Relaxed surfaces of Th2RuPdPb (Pmc21)

Miller indices refer to the conventional cell with roughly a = 3.8 Å, b = 7.8 Å, c = 7.8 Å. A slab's termination, or an adsorbate's site, needn't be the most stable one. Unless it was free, the lattice is the bulk crystal's, which may come from another functional.

A (010) slab (2 Pb, 2 Pd, 2 Ru and 4 Th atoms), relaxed in RPBE:
10
Lattice="3.7998 0 0 0 8.064 0 0 0 22.0017" pbc="T T F"
Pd 1.9 2.971 8.048
Th 0 5.371 7.998
Pb 1.9 0.066 8.885
Ru 1.9 5.126 10.001
Th 0 2.659 10.456
Th 0 6.691 11.545
Ru 1.9 1.094 12.001
Pb 1.9 4.098 13.117
Th 0 1.339 14.004
Pd 1.9 7.003 13.954

A (010) slab with N added as an adsorbate (1 N, 4 Pb, 4 Pd, 4 Ru and 8 Th atoms), relaxed in RPBE with the first 10 atoms held:
21
Lattice="7.5996 0 0 0 8.064 0 0 0 22.0017" pbc="T T F"
Th 0 5.371 6.748
Th 3.8 5.371 6.748
Pd 1.9 2.971 6.798
Pd 5.7 2.971 6.798
Pb 1.9 0.066 7.635
Pb 5.7 0.066 7.635
Ru 1.9 5.126 8.751
Ru 5.7 5.126 8.751
Th 0 2.659 9.206
Th 3.8 2.659 9.206
Th 3.818 6.802 10.303
Th 7.582 6.802 10.303
Ru 5.7 1.107 10.502
Ru 1.9 1.127 10.714
Pb 1.9 4.148 11.681
Pb 5.7 4.128 11.836
Pd 1.9 6.913 12.554
Pd 5.7 7.142 12.642
Th 0.157 1.448 13.038
Th 3.643 1.448 13.039
N 1.9 1.523 14.22

A (010) slab with N added as an adsorbate (1 N, 4 Pb, 4 Pd, 4 Ru and 8 Th atoms), relaxed in RPBE with the first 10 atoms held:
21
Lattice="7.5996 0 0 0 8.064 0 0 0 22.0017" pbc="T T F"
Th 0 5.371 6.748
Th 3.8 5.371 6.748
Pd 1.9 2.971 6.798
Pd 5.7 2.971 6.798
Pb 1.9 0.066 7.635
Pb 5.7 0.066 7.635
Ru 1.9 5.126 8.751
Ru 5.7 5.126 8.751
Th 0 2.659 9.206
Th 3.8 2.659 9.206
Th 0 6.786 10.298
Th 3.8 6.786 10.298
Ru 5.7 1.109 10.515
Ru 1.9 1.06 10.558
Pb 5.7 4.131 11.825
Pb 1.9 4.229 11.795
Pd 5.699 7.147 12.639
Pd 1.9 6.983 12.672
Th 0.121 1.436 12.949
Th 3.678 1.437 12.949
N 1.9 1.017 14.039
